Relaxed structures from a DFT study of an adlayer of N(CH3)2 on Al/Co-terminated CoAl(110)

They can include metastable forms and reference structures, such as a clean host or a free molecule. Learned potentials proposed many of the starting structures, and made any amorphous part.

A slab (Al32C8Co32H24N4), relaxed in rev-vdW-DF2 with the first 32 atoms held:
100
Lattice="9.8332 0 0 -3.2777 9.2708 0 0 0 25" pbc="T T F"
Al 0 0 6
Co 2.458 0 6
Al 4.917 0 6
Co 7.375 0 6
Co -0.819 2.318 6
Al 1.639 2.318 6
Co 4.097 2.318 6
Al 6.555 2.318 6
Al -1.639 4.635 6
Co 0.819 4.635 6
Al 3.278 4.635 6
Co 5.736 4.635 6
Co -2.458 6.953 6
Al 0 6.953 6
Co 2.458 6.953 6
Al 4.917 6.953 6
Co 0.819 1.159 8.007
Al 3.278 1.159 8.007
Co 5.736 1.159 8.007
Al 8.194 1.159 8.007
Al 0 3.477 8.007
Co 2.458 3.477 8.007
Al 4.917 3.477 8.007
Co 7.375 3.477 8.007
Co -0.819 5.794 8.007
Al 1.639 5.794 8.007
Co 4.097 5.794 8.007
Al 6.555 5.794 8.007
Al -1.639 8.112 8.007
Co 0.819 8.112 8.007
Al 3.278 8.112 8.007
Co 5.736 8.112 8.007
Co 2.456 0.024 10.008
Al 4.918 0.006 10.016
Co -0.822 2.342 10.008
Al 1.64 2.324 10.016
Co 4.095 2.302 10.003
Al 6.538 2.308 10.013
Al -1.637 4.641 10.016
Co 0.818 4.619 10.003
Al 3.26 4.626 10.013
Co 5.734 4.66 10.008
Al -0.018 6.944 10.013
Co 7.373 6.937 10.003
Co 2.456 6.977 10.008
Al 4.918 6.959 10.016
Co 4.095 9.255 10.003
Al 6.538 9.261 10.013
Co 0.724 1.201 11.923
Co 7.28 3.519 11.923
Co 4.002 5.837 11.923
Co 0.724 8.154 11.923
Co 5.635 1.142 12.005
Al 8.157 1.178 11.977
Co 2.358 3.46 12.005
Al 4.88 3.496 11.977
Co -0.92 5.777 12.005
Al 1.602 5.813 11.977
Al -1.676 8.131 11.977
Co 5.636 8.095 12.005
Al 3.257 1.22 12.17
Al -0.021 3.538 12.17
Al 6.535 5.855 12.17
Al 3.257 8.173 12.17
H 0.852 1.094 13.744
N 2.681 2.287 13.733
H 7.408 3.411 13.744
N -0.596 4.604 13.733
H 4.131 5.729 13.744
N 5.959 6.922 13.732
H 0.852 8.048 13.744
N 2.681 9.24 13.733
H 7.805 0.81 14.365
C 1.499 1.745 14.408
H 4.527 3.127 14.365
C 8.055 4.063 14.408
H 1.249 5.446 14.365
C 4.777 6.381 14.407
H -2.028 7.762 14.365
C 1.499 8.699 14.408
H 4.125 0.21 14.835
C 6.798 0.59 14.761
H 0.847 2.528 14.834
C 3.52 2.908 14.761
H 7.402 4.845 14.834
C 0.242 5.225 14.761
H 4.125 7.163 14.834
C 6.799 7.542 14.761
H 6.357 1.535 15.129
H 3.08 3.853 15.128
H -0.199 6.17 15.13
H 6.358 8.488 15.129
H 1.8 1.06 15.229
H 8.356 3.377 15.229
H 5.079 5.695 15.229
H 1.8 8.012 15.229
H 3.646 2.231 15.632
H 0.369 4.547 15.631
H 6.924 6.865 15.631
H 3.646 9.184 15.632

A slab (Al32C8Co32H24N4), relaxed in rev-vdW-DF2 with the first 32 atoms held:
100
Lattice="9.8332 0 0 -3.2777 9.2708 0 0 0 25" pbc="T T F"
Al 0 0 6
Co 2.458 0 6
Al 4.917 0 6
Co 7.375 0 6
Co -0.819 2.318 6
Al 1.639 2.318 6
Co 4.097 2.318 6
Al 6.555 2.318 6
Al -1.639 4.635 6
Co 0.819 4.635 6
Al 3.278 4.635 6
Co 5.736 4.635 6
Co -2.458 6.953 6
Al 0 6.953 6
Co 2.458 6.953 6
Al 4.917 6.953 6
Co 0.819 1.159 8.007
Al 3.278 1.159 8.007
Co 5.736 1.159 8.007
Al 8.194 1.159 8.007
Al 0 3.477 8.007
Co 2.458 3.477 8.007
Al 4.917 3.477 8.007
Co 7.375 3.477 8.007
Co -0.819 5.794 8.007
Al 1.639 5.794 8.007
Co 4.097 5.794 8.007
Al 6.555 5.794 8.007
Al -1.639 8.112 8.007
Co 0.819 8.112 8.007
Al 3.278 8.112 8.007
Co 5.736 8.112 8.007
Al 4.939 0.018 10.027
Co -0.788 2.337 10.011
Al 1.643 2.31 10
Co 4.101 2.335 10.007
Al 6.564 2.316 10
Co 0.804 4.626 10.007
Al 3.268 4.608 10.027
Co 5.728 4.599 10.011
Al -1.617 4.654 10.027
Al 4.921 6.945 10
Co -2.455 6.971 10.007
Al 0.009 6.951 10
Co 2.49 6.973 10.011
Co -0.828 9.235 10.011
Al 6.546 9.244 10.027
Co 4.082 9.262 10.007
Co 0.894 1.094 11.931
Al 3.35 1.082 11.948
Al 8.291 1.116 11.948
Co 7.461 3.428 11.931
Co 4.172 5.729 11.931
Al 6.628 5.717 11.948
Al 1.736 5.752 11.948
Co 0.906 8.063 11.931
Co 5.884 1.25 12.02
Co 2.421 3.306 12.02
Co -0.671 5.886 12.02
Co 5.699 7.942 12.021
Al 4.823 3.446 12.205
Al -0.003 3.576 12.205
Al -1.733 8.082 12.205
Al 3.275 8.211 12.205
H 0.681 1.124 13.722
N 5.534 2.397 13.718
N 1.223 3.254 13.718
H 7.365 3.613 13.722
H 3.963 5.759 13.722
N -1.022 7.033 13.717
N 4.501 7.89 13.718
H 0.807 8.254 13.721
H 8.099 0.614 14.34
H 3.759 1.43 14.339
H 1.551 5.249 14.339
H 7.04 6.059 14.338
C 0.992 1.98 14.397
C 6.659 3.039 14.398
C 4.27 6.615 14.398
C 0.103 7.676 14.396
C 4.713 1.781 14.76
C 1.532 4.233 14.76
C -1.842 6.416 14.759
C 4.808 8.869 14.76
H 1.874 1.627 14.96
H 7.283 2.324 14.964
H 5.153 6.265 14.963
H 0.73 6.96 14.959
H 0.147 2.072 15.115
H 6.292 3.807 15.112
H 3.425 6.706 15.114
H -0.264 8.44 15.114
H 5.223 0.912 15.218
H 2.519 4.037 15.221
H -1.328 5.551 15.22
H 5.797 8.677 15.219
H 4.481 2.511 15.564
H 0.764 4.212 15.562
H -2.077 7.147 15.561
H 4.042 8.845 15.564

A slab (Al32C8Co32H24N4), relaxed in rev-vdW-DF2 with the first 32 atoms held:
100
Lattice="9.8332 0 0 -3.2777 9.2708 0 0 0 25" pbc="T T F"
Al 0 0 6
Co 2.458 0 6
Al 4.917 0 6
Co 7.375 0 6
Co -0.819 2.318 6
Al 1.639 2.318 6
Co 4.097 2.318 6
Al 6.555 2.318 6
Al -1.639 4.635 6
Co 0.819 4.635 6
Al 3.278 4.635 6
Co 5.736 4.635 6
Co -2.458 6.953 6
Al 0 6.953 6
Co 2.458 6.953 6
Al 4.917 6.953 6
Co 0.819 1.159 8.007
Al 3.278 1.159 8.007
Co 5.736 1.159 8.007
Al 8.194 1.159 8.007
Al 0 3.477 8.007
Co 2.458 3.477 8.007
Al 4.917 3.477 8.007
Co 7.375 3.477 8.007
Co -0.819 5.794 8.007
Al 1.639 5.794 8.007
Co 4.097 5.794 8.007
Al 6.555 5.794 8.007
Al -1.639 8.112 8.007
Co 0.819 8.112 8.007
Al 3.278 8.112 8.007
Co 5.736 8.112 8.007
Al 0.012 -0.001 10
Co 2.476 0.02 10.004
Al 4.928 -0.001 10
Co 7.392 0.02 10.004
Al 1.633 2.295 10.027
Co 4.089 2.294 10.011
Al 6.55 2.295 10.027
Co 9.005 2.294 10.011
Al -1.627 4.635 10
Al 3.289 4.635 10
Co 0.837 4.656 10.004
Co 5.753 4.656 10.004
Al -0.005 6.931 10.027
Co 2.45 6.929 10.011
Al 4.911 6.931 10.027
Co 7.366 6.929 10.011
Co 2.513 3.454 11.906
Co 7.43 3.454 11.906
Co 0.874 8.089 11.906
Co 5.791 8.089 11.906
Co 0.814 1.01 12.034
Co 5.731 1.01 12.034
Al 0.081 3.436 11.951
Al 4.998 3.436 11.951
Co -0.825 5.646 12.034
Co 4.092 5.646 12.034
Al -1.558 8.072 11.951
Al 3.359 8.072 11.951
Al 3.244 1.202 12.221
Al 8.16 1.202 12.221
Al 1.605 5.837 12.222
Al 6.521 5.837 12.222
N 4.539 1.002 13.713
N 9.455 1.002 13.713
N 2.899 5.637 13.713
N 7.816 5.638 13.713
H 2.489 3.489 13.77
H 7.406 3.489 13.77
H 0.847 8.125 13.77
H 5.764 8.125 13.77
H 0.113 2.979 14.321
H 5.03 2.979 14.321
H -1.532 7.617 14.32
H 3.385 7.616 14.32
C 2.652 4.386 14.435
C 7.569 4.387 14.435
C 1.009 9.023 14.435
C 5.926 9.023 14.435
C 0.016 1.967 14.739
C 4.933 1.967 14.739
C -1.625 6.604 14.738
C 3.291 6.603 14.738
H -1.418 4.131 15.095
H 3.498 4.13 15.095
H 1.74 4.473 15.063
H 6.657 4.473 15.063
H -3.064 8.765 15.098
H 1.852 8.765 15.097
H 0.095 9.111 15.06
H 5.012 9.111 15.059
H 0.999 1.694 15.172
H 5.916 1.694 15.172
H -0.641 6.335 15.171
H 4.275 6.334 15.171
H 4.19 1.999 15.562
H 9.106 1.999 15.562
H 2.547 6.634 15.562
H 7.464 6.634 15.562

A slab (Al32C10Co32H30N5), relaxed in rev-vdW-DF2 with the first 32 atoms held:
109
Lattice="9.8332 0 0 -3.2777 9.2708 0 0 0 25" pbc="T T F"
Al 0 0 6
Co 2.458 0 6
Al 4.917 0 6
Co 7.375 0 6
Co -0.819 2.318 6
Al 1.639 2.318 6
Co 4.097 2.318 6
Al 6.555 2.318 6
Al -1.639 4.635 6
Co 0.819 4.635 6
Al 3.278 4.635 6
Co 5.736 4.635 6
Co -2.458 6.953 6
Al 0 6.953 6
Co 2.458 6.953 6
Al 4.917 6.953 6
Co 0.819 1.159 8.007
Al 3.278 1.159 8.007
Co 5.736 1.159 8.007
Al 8.194 1.159 8.007
Al 0 3.477 8.007
Co 2.458 3.477 8.007
Al 4.917 3.477 8.007
Co 7.375 3.477 8.007
Co -0.819 5.794 8.007
Al 1.639 5.794 8.007
Co 4.097 5.794 8.007
Al 6.555 5.794 8.007
Al -1.639 8.112 8.007
Co 0.819 8.112 8.007
Al 3.278 8.112 8.007
Co 5.736 8.112 8.007
Al 4.925 6.953 9.938
Al 0.014 0 10.033
Co -0.812 2.316 9.982
Al 1.644 2.324 10.02
Co 4.105 2.344 10.003
Al 6.559 2.304 10.001
Al 3.262 4.639 10.035
Co 5.739 4.606 9.995
Co 0.804 4.655 10.033
Co -2.423 6.977 10.003
Al 0.008 6.954 10.033
Co 2.458 6.952 10.033
Co -0.832 9.238 10.048
Al 1.651 9.245 9.999
Co 4.089 9.256 9.986
Al 8.189 4.639 10.052
Co 5.847 1.023 11.919
Al 3.35 1.157 11.923
Co 4.188 5.892 11.853
Co 5.685 8.021 11.863
Al 8.254 1.066 11.999
Co 0.822 1.211 12.028
Co 7.34 3.308 12.011
Co 2.476 3.443 12.019
Al -0.075 3.473 11.983
Al 6.605 5.794 11.972
Co -0.752 5.89 12.037
Co 0.953 8.045 11.971
Al 4.885 3.536 12.126
Al 1.745 5.728 12.187
Al -1.763 8.223 12.499
Al 3.39 8.051 12.84
H 5.523 1.099 13.612
N 6.095 3.227 13.632
H 0.824 8.37 13.585
N 1.936 4.521 13.765
N -0.911 6.988 13.771
N 1.21 0.492 13.857
H -0.168 4.262 14.11
H 3.919 5.16 14.104
H 3.292 0.883 14.168
C 0.38 7.485 14.206
C 5.973 1.927 14.259
H 6.279 5.178 14.345
H 5.77 9.199 14.278
H 1.146 6.726 14.414
C 0.798 4.223 14.649
C 0.033 0.497 14.738
C 2.315 1.018 14.663
H 6.923 1.554 14.676
C 6.381 4.155 14.714
C 3.09 4.687 14.654
H 7.072 6.7 14.736
H 5.251 6.882 14.65
N 3.501 8.011 14.751
H -0.337 1.523 14.934
H 2.221 2.092 14.866
C -1.699 6.721 14.98
H 5.229 1.979 15.083
H 0.878 3.243 15.143
H 3.443 3.72 15.061
H 7.404 4.01 15.104
H 0.259 8.058 15.141
C 4.596 7.33 15.408
H 1.86 9.19 15.407
H 0.739 4.982 15.453
H 2.819 5.333 15.51
H -1.416 5.783 15.482
H 2.368 0.492 15.639
H 5.67 4.023 15.554
H 0.283 0.043 15.716
H -1.555 7.542 15.707
C 2.697 8.604 15.796
H 5.197 8.021 16.033
H 4.25 6.531 16.096
H 6.579 0.01 16.441
H 2.274 7.832 16.478

A slab (Al32C10Co32H30N5), relaxed in rev-vdW-DF2 with the first 32 atoms held:
109
Lattice="9.8332 0 0 -3.2777 9.2708 0 0 0 25" pbc="T T F"
Al 0 0 6
Co 2.458 0 6
Al 4.917 0 6
Co 7.375 0 6
Co -0.819 2.318 6
Al 1.639 2.318 6
Co 4.097 2.318 6
Al 6.555 2.318 6
Al -1.639 4.635 6
Co 0.819 4.635 6
Al 3.278 4.635 6
Co 5.736 4.635 6
Co -2.458 6.953 6
Al 0 6.953 6
Co 2.458 6.953 6
Al 4.917 6.953 6
Co 0.819 1.159 8.007
Al 3.278 1.159 8.007
Co 5.736 1.159 8.007
Al 8.194 1.159 8.007
Al 0 3.477 8.007
Co 2.458 3.477 8.007
Al 4.917 3.477 8.007
Co 7.375 3.477 8.007
Co -0.819 5.794 8.007
Al 1.639 5.794 8.007
Co 4.097 5.794 8.007
Al 6.555 5.794 8.007
Al -1.639 8.112 8.007
Co 0.819 8.112 8.007
Al 3.278 8.112 8.007
Co 5.736 8.112 8.007
Al 0.019 0.003 10.01
Co -0.819 2.332 9.982
Al 1.622 2.299 10.011
Co 4.108 2.319 9.958
Al 6.562 2.317 10.025
Al 3.27 4.65 9.996
Co 5.744 4.63 9.981
Co 0.817 4.661 10.03
Al 4.911 6.938 10.021
Co -2.442 6.965 10.036
Co -0.842 9.24 10.008
Al 1.644 9.267 9.985
Co 4.094 9.261 9.989
Al -1.637 4.65 10.063
Al -0.024 6.94 10.059
Co 2.457 6.96 10.054
Al 3.25 1.178 11.91
Al 8.21 1.165 11.928
Co 2.486 3.448 11.899
Co 5.799 8.107 11.888
Co 0.774 8.168 11.899
Co 5.667 1.129 11.974
Al 4.941 3.424 11.965
Al 0.019 3.468 11.998
Co 4.078 5.647 12.02
Al 6.502 5.785 11.992
Co 0.754 1.128 12.076
Co 7.375 3.453 12.139
Co -0.805 5.772 12.127
Al 3.368 8.12 12.099
Al 1.637 5.876 12.177
Al -1.575 8.095 12.664
N 6.127 0.008 13.636
H 2.055 3.489 13.593
N 2.91 5.515 13.712
H 0.834 8.537 13.754
N 1.278 0.336 13.92
N 7.342 3.315 13.99
N -1.331 6.589 14.014
H 7.971 0.882 14.173
H 3.027 1.535 14.211
H 6.39 6.269 14.238
C 2.606 4.209 14.283
H -0.605 2.464 14.416
H 6.087 8.496 14.364
C 1.67 8.916 14.403
H 5.445 2.487 14.45
H 5.526 4.249 14.536
H 0.734 6.607 14.528
H 3.779 7.274 14.483
C 7.091 0.436 14.642
H -0.681 4.199 14.648
C 6.107 3.328 14.742
H 3.493 3.703 14.697
C 2.16 1.143 14.76
C 8.558 3.276 14.771
C 7.333 6.196 14.81
C 3.474 6.283 14.822
H 4.558 0.518 14.947
C -3.038 9.18 14.857
C -0.244 6.635 15.009
H 1.864 4.318 15.106
H 1.61 2.009 15.174
H 7.438 5.181 15.193
H 4.375 5.781 15.223
H 1.899 8.144 15.153
H 9.522 0.768 15.271
H 6.652 1.171 15.33
H 4.155 8.862 15.267
H 2.528 0.552 15.624
H -0.319 7.541 15.645
H -0.301 5.771 15.695
H 2.753 6.363 15.662
H 7.22 6.85 15.691
H -2.573 8.676 15.723
H 8.364 3.118 15.85
H 6.276 3.278 15.836

A slab (Al32C10Co32H30N5), relaxed in rev-vdW-DF2 with the first 32 atoms held:
109
Lattice="9.8332 0 0 -3.2777 9.2708 0 0 0 25" pbc="T T F"
Al 0 0 6
Co 2.458 0 6
Al 4.917 0 6
Co 7.375 0 6
Co -0.819 2.318 6
Al 1.639 2.318 6
Co 4.097 2.318 6
Al 6.555 2.318 6
Al -1.639 4.635 6
Co 0.819 4.635 6
Al 3.278 4.635 6
Co 5.736 4.635 6
Co -2.458 6.953 6
Al 0 6.953 6
Co 2.458 6.953 6
Al 4.917 6.953 6
Co 0.819 1.159 8.007
Al 3.278 1.159 8.007
Co 5.736 1.159 8.007
Al 8.194 1.159 8.007
Al 0 3.477 8.007
Co 2.458 3.477 8.007
Al 4.917 3.477 8.007
Co 7.375 3.477 8.007
Co -0.819 5.794 8.007
Al 1.639 5.794 8.007
Co 4.097 5.794 8.007
Al 6.555 5.794 8.007
Al -1.639 8.112 8.007
Co 0.819 8.112 8.007
Al 3.278 8.112 8.007
Co 5.736 8.112 8.007
Al 0.005 0 10.043
Co -0.795 2.325 9.99
Al 1.645 2.313 9.993
Co 4.122 2.327 10.008
Al 6.556 2.303 9.976
Al -1.64 4.649 10.014
Co 0.806 4.634 10.004
Al 3.291 4.629 9.979
Co 5.736 4.62 10.045
Al 4.921 6.944 10.013
Co 2.463 6.972 10.032
Co 7.366 6.959 10.021
Co 4.092 9.238 9.997
Co -0.815 9.266 9.994
Al 1.638 9.253 10.022
Al 0.004 6.959 10.055
Co 5.811 1.121 11.91
Al 8.266 1.103 11.941
Co 2.574 3.434 11.883
Co 7.408 3.369 11.87
Co 4.179 5.667 11.926
Al 3.367 1.134 11.974
Co 0.976 1.236 12.031
Co -0.793 5.738 12.013
Al 1.645 5.763 11.965
Co 5.702 7.996 12.013
Al -1.677 8.158 11.985
Al 0.004 3.474 12.108
Al 6.611 5.751 12.115
Co 0.831 8.109 12.224
Al 3.273 8.103 12.178
Al 4.963 3.389 12.537
H 3.715 5.673 13.53
H 2.509 3.73 13.588
N 0.67 2.501 13.666
H 7.758 3.553 13.743
N 7.758 5.704 13.692
N 4.453 7.75 13.709
H 6.005 1.169 13.901
N 0.574 8.172 14.076
C 4.384 6.378 14.171
H 2.224 0.227 14.277
C 1.82 3.145 14.279
H -2.285 7.732 14.286
H 8.735 1.7 14.43
N 5.023 2.974 14.416
C 7.893 4.445 14.413
H 5.351 5.916 14.408
H 1.583 6.372 14.518
H 7.717 0.351 14.649
C -2.073 6.741 14.721
C -0.083 1.918 14.765
C 5.874 1.871 14.773
H 2.464 2.44 14.821
C -0.113 9.226 14.799
H 3.752 0.886 14.864
H -0.938 4.359 14.868
C 4.681 8.589 14.882
H 1.48 3.932 14.99
C 1.286 7.314 15.002
H 0.38 0.986 15.13
H 6.892 2.173 15.1
H 3.775 6.323 15.097
H 7.133 4.356 15.21
H -1.112 6.772 15.249
H 5.721 8.536 15.237
H 3.763 4.351 15.414
H 2.193 7.805 15.402
H 6.973 6.538 15.475
H 5.457 1.262 15.602
H -0.147 2.618 15.623
C 4.563 3.631 15.618
H 4.03 8.275 15.721
H -0.363 8.916 15.832
H 0.663 7.058 15.885
H 5.362 4.176 16.171
H 4.153 2.89 16.339

A slab (Al32C10Co32H30N5), relaxed in rev-vdW-DF2 with the first 32 atoms held:
109
Lattice="9.8332 0 0 -3.2777 9.2708 0 0 0 25" pbc="T T F"
Al 0 0 6
Co 2.458 0 6
Al 4.917 0 6
Co 7.375 0 6
Co -0.819 2.318 6
Al 1.639 2.318 6
Co 4.097 2.318 6
Al 6.555 2.318 6
Al -1.639 4.635 6
Co 0.819 4.635 6
Al 3.278 4.635 6
Co 5.736 4.635 6
Co -2.458 6.953 6
Al 0 6.953 6
Co 2.458 6.953 6
Al 4.917 6.953 6
Co 0.819 1.159 8.007
Al 3.278 1.159 8.007
Co 5.736 1.159 8.007
Al 8.194 1.159 8.007
Al 0 3.477 8.007
Co 2.458 3.477 8.007
Al 4.917 3.477 8.007
Co 7.375 3.477 8.007
Co -0.819 5.794 8.007
Al 1.639 5.794 8.007
Co 4.097 5.794 8.007
Al 6.555 5.794 8.007
Al -1.639 8.112 8.007
Co 0.819 8.112 8.007
Al 3.278 8.112 8.007
Co 5.736 8.112 8.007
Al 0.006 0.004 9.987
Al 1.628 2.304 10.007
Co 4.123 2.336 9.991
Co 9 2.324 9.973
Al 3.261 4.645 10.007
Co 5.708 4.637 10.007
Al 8.188 4.639 10.043
Co 0.833 4.651 10.049
Al -0.002 6.921 10.044
Al 4.886 6.946 10.011
Co -2.431 6.968 9.993
Co -0.827 9.253 9.992
Al 1.657 9.267 9.985
Co 4.093 9.262 10.004
Al 6.547 2.328 10.051
Co 2.443 6.943 10.054
Al 3.283 1.188 11.906
Co 2.466 3.455 11.92
Al 6.521 5.869 11.908
Co 0.833 8.114 11.88
Co 5.722 8.146 11.879
Co 0.718 1.103 12.004
Co 5.687 1.094 11.998
Al 8.166 1.198 11.975
Al -0.016 3.419 11.957
Co 3.977 5.707 12.01
Co 7.367 3.472 12.058
Co -0.876 5.789 12.09
Al -1.562 8.133 12.148
Al 4.976 3.484 12.155
Al 3.323 8.085 12.152
Al 1.485 5.806 12.584
H 2.209 3.292 13.594
N 1.209 0.025 13.693
H 0.84 8.487 13.73
N 2.863 9.171 13.737
N 6.147 3.863 13.755
N 3.004 5.352 13.804
H 5.918 8.189 13.801
N -0.06 5.543 13.993
H 5.687 5.935 13.986
H 0.196 3.403 14.193
C 2.874 3.967 14.248
H 2.85 1.264 14.255
H 7.387 5.512 14.316
H 7.897 0.892 14.426
H 5.801 1.924 14.364
H 3.839 3.482 14.444
C 6.353 5.163 14.417
C 1.638 8.831 14.44
C 6.715 8.628 14.459
H -0.519 7.539 14.565
C 1.965 0.78 14.691
C -0.183 4.282 14.742
H 3.592 7.134 14.728
C 7.12 0.206 14.789
C 6.129 2.863 14.809
H 4.51 0.438 14.973
H -1.231 4.06 15.004
C 3.319 6.121 15.007
C -0.376 6.556 15.012
H 9.507 0.069 15.142
H 1.332 1.576 15.128
H -2.709 7.803 15.074
H 2.296 3.914 15.191
H 1.79 8.04 15.19
H 4.333 8.573 15.174
H 7.116 2.731 15.285
H 2.3 0.13 15.526
H 6.11 5.105 15.493
H 5.422 3.146 15.618
H 4.162 5.679 15.562
H -1.302 6.297 15.559
H 6.634 0.676 15.66
H 0.382 4.343 15.694
H 2.458 6.138 15.704
H 0.416 6.608 15.786

A slab (Al32C12Co32H36N6), relaxed in rev-vdW-DF2 with the first 32 atoms held:
118
Lattice="9.8332 0 0 -3.2777 9.2708 0 0 0 25" pbc="T T F"
Al 0 0 6
Co 2.458 0 6
Al 4.917 0 6
Co 7.375 0 6
Co -0.819 2.318 6
Al 1.639 2.318 6
Co 4.097 2.318 6
Al 6.555 2.318 6
Al -1.639 4.635 6
Co 0.819 4.635 6
Al 3.278 4.635 6
Co 5.736 4.635 6
Co -2.458 6.953 6
Al 0 6.953 6
Co 2.458 6.953 6
Al 4.917 6.953 6
Co 0.819 1.159 8.007
Al 3.278 1.159 8.007
Co 5.736 1.159 8.007
Al 8.194 1.159 8.007
Al 0 3.477 8.007
Co 2.458 3.477 8.007
Al 4.917 3.477 8.007
Co 7.375 3.477 8.007
Co -0.819 5.794 8.007
Al 1.639 5.794 8.007
Co 4.097 5.794 8.007
Al 6.555 5.794 8.007
Al -1.639 8.112 8.007
Co 0.819 8.112 8.007
Al 3.278 8.112 8.007
Co 5.736 8.112 8.007
Co 2.469 0.027 10.023
Al 1.614 2.296 10.017
Al 6.55 2.275 10.035
Co 8.998 2.3 10.032
Co 0.809 4.636 9.952
Al 3.285 4.632 9.969
Co 5.744 4.606 9.965
Al -1.619 4.665 9.985
Al -0.014 6.95 10.001
Al 4.896 6.948 10.019
Co -2.456 6.973 9.964
Co 2.472 6.979 10.007
Al -0.004 0.024 10.051
Al 4.942 0.026 10.052
Co 4.094 2.308 10.053
Co 4.097 9.26 10.124
Al -0.02 3.517 11.936
Co 2.359 3.534 11.886
Co 7.372 3.545 11.873
Co 4.032 5.694 11.947
Al 1.592 5.805 11.9
Al 6.574 5.789 11.878
Al -1.654 8.138 11.937
Co 0.871 8.066 11.906
Al 4.956 3.463 12.027
Co 5.772 8.035 11.983
Al 3.232 1.227 12.091
Al 8.217 1.123 12.164
Co 0.817 1.205 12.242
Co -0.828 5.851 12.236
Co 5.754 1.139 12.275
Al 3.277 7.978 12.36
H 6.955 3.842 13.353
H 0.167 8.065 13.381
H 5.837 7.287 13.472
H 2.592 3.192 13.553
N 4.361 4.46 13.58
N 4.262 0.862 13.681
N 7.298 1.633 13.827
C 7.583 3.043 13.991
H 8.636 3.302 14.119
C 3.063 4.09 14.102
C 0.847 8.738 14.051
H 5.443 9.023 14.107
N 0.866 1.261 14.161
H 2.387 4.93 14.188
N -0.729 6.037 14.17
N 3.802 7.616 14.214
C 5.196 7.96 14.208
H 6.17 5.163 14.306
H 1.352 6.217 14.281
H 1.797 8.296 14.325
H 0.657 3.343 14.471
H -2.036 8.48 14.484
C 5.182 4.917 14.681
H 7.131 6.468 14.729
H 4.89 2.532 14.807
C 4.367 1.589 14.948
H 7.109 3.407 14.92
C 0.495 5.989 14.924
H 0.18 8.632 14.925
C 1.113 0.141 15.042
C 0.736 2.409 15.036
H 3.145 3.665 15.116
H 5.705 7.642 15.134
H 6.765 0.147 15.235
C 7.286 1.093 15.197
H 4.775 5.798 15.165
C -1.768 6.13 15.165
H 3.37 1.764 15.378
H 0.667 5.013 15.427
H 5.292 4.145 15.469
H 8.306 0.952 15.589
H 2.896 6.274 15.649
C 3.318 7.287 15.561
H 2.016 0.309 15.665
H 4.922 0.996 15.685
H -0.147 2.33 15.703
H 1.6 2.501 15.729
H 7.887 5.176 15.713
H 0.496 6.737 15.745
H -2.982 9.269 15.782
H 6.791 1.803 15.879
H -1.493 6.867 15.953
H 2.539 7.97 15.95
H 4.146 7.35 16.29

A slab (Al32C12Co32H36N6), relaxed in rev-vdW-DF2 with the first 32 atoms held:
118
Lattice="9.8332 0 0 -3.2777 9.2708 0 0 0 25" pbc="T T F"
Al 0 0 6
Co 2.458 0 6
Al 4.917 0 6
Co 7.375 0 6
Co -0.819 2.318 6
Al 1.639 2.318 6
Co 4.097 2.318 6
Al 6.555 2.318 6
Al -1.639 4.635 6
Co 0.819 4.635 6
Al 3.278 4.635 6
Co 5.736 4.635 6
Co -2.458 6.953 6
Al 0 6.953 6
Co 2.458 6.953 6
Al 4.917 6.953 6
Co 0.819 1.159 8.007
Al 3.278 1.159 8.007
Co 5.736 1.159 8.007
Al 8.194 1.159 8.007
Al 0 3.477 8.007
Co 2.458 3.477 8.007
Al 4.917 3.477 8.007
Co 7.375 3.477 8.007
Co -0.819 5.794 8.007
Al 1.639 5.794 8.007
Co 4.097 5.794 8.007
Al 6.555 5.794 8.007
Al -1.639 8.112 8.007
Co 0.819 8.112 8.007
Al 3.278 8.112 8.007
Co 5.736 8.112 8.007
Al 4.919 0 10.025
Co -0.797 2.328 10.031
Al 1.629 2.319 10.002
Co 4.077 2.331 9.969
Al 6.56 2.293 10.01
Al -1.629 4.634 10.002
Co 0.796 4.626 10.032
Co 5.755 4.622 9.969
Al 3.272 4.661 10.01
Co -2.449 6.963 10.036
Al -0.004 6.964 10.016
Co 2.472 6.973 10.002
Al 4.913 6.953 10.024
Al -3.275 9.261 10.016
Co -0.829 9.261 10.037
Co 4.082 9.251 10.002
Al 4.915 3.476 11.905
Co 7.373 3.513 11.95
Co 0.869 1.098 11.956
Co 5.747 1.079 12.001
Al 8.157 1.115 11.968
Al 3.297 1.191 11.995
Co 2.46 3.441 11.951
Al 1.674 5.84 11.968
Al 6.534 5.763 11.994
Co -0.872 5.859 11.957
Co 4.083 5.875 12
Co 0.847 8.089 11.969
Co 5.704 8.136 11.966
Al -0.001 3.478 12.225
Al -1.645 8.114 12.683
Al 3.28 8.114 12.699
N 4.457 1.081 13.569
H 0.453 1.338 13.56
N 1.432 3.314 13.639
N 8.399 3.641 13.639
H -0.461 5.619 13.565
N 5.374 5.86 13.568
H 1.038 8.089 13.613
H 5.549 8.107 13.627
C 1.241 1.975 14.147
H 3.975 2.996 14.243
H 5.826 3.928 14.213
C -1.247 4.979 14.15
C 5.733 7.109 14.187
C 0.816 9.091 14.162
H 2.15 1.406 14.339
H 7.674 5.545 14.339
H 8.335 1.705 14.445
H -0.246 9.109 14.438
H 1.484 5.248 14.451
H 6.79 7.083 14.476
C 4.382 2.064 14.65
C 5.436 4.862 14.634
N 3.276 8.112 14.616
C 8.176 2.744 14.758
C 1.645 4.209 14.762
H 3.095 6.065 14.843
N -1.652 8.125 14.82
H 6.734 0.886 14.864
H 9.756 0.075 15.144
H 0.695 2.013 15.101
H 5.349 2.257 15.13
H 4.468 4.68 15.115
H -0.705 4.942 15.108
H 5.147 7.336 15.078
H 1.383 8.862 15.066
H 7.158 2.82 15.169
H 2.661 4.135 15.181
H 0.039 6.894 15.158
H 3.701 1.713 15.447
H 6.127 5.189 15.433
C 3.023 6.97 15.443
C 3.515 9.248 15.456
H -0.967 2.967 15.596
H 0.951 3.981 15.594
C -0.765 7.398 15.703
C -2.552 8.845 15.696
H 2.026 7.002 15.944
H 4.502 9.207 15.976
H 6.042 0.06 16.278
H 1.265 0.335 16.304
H -1.314 6.639 16.304
H 3.758 6.881 16.278
H -0.281 8.073 16.445
H 6.795 8.166 16.431
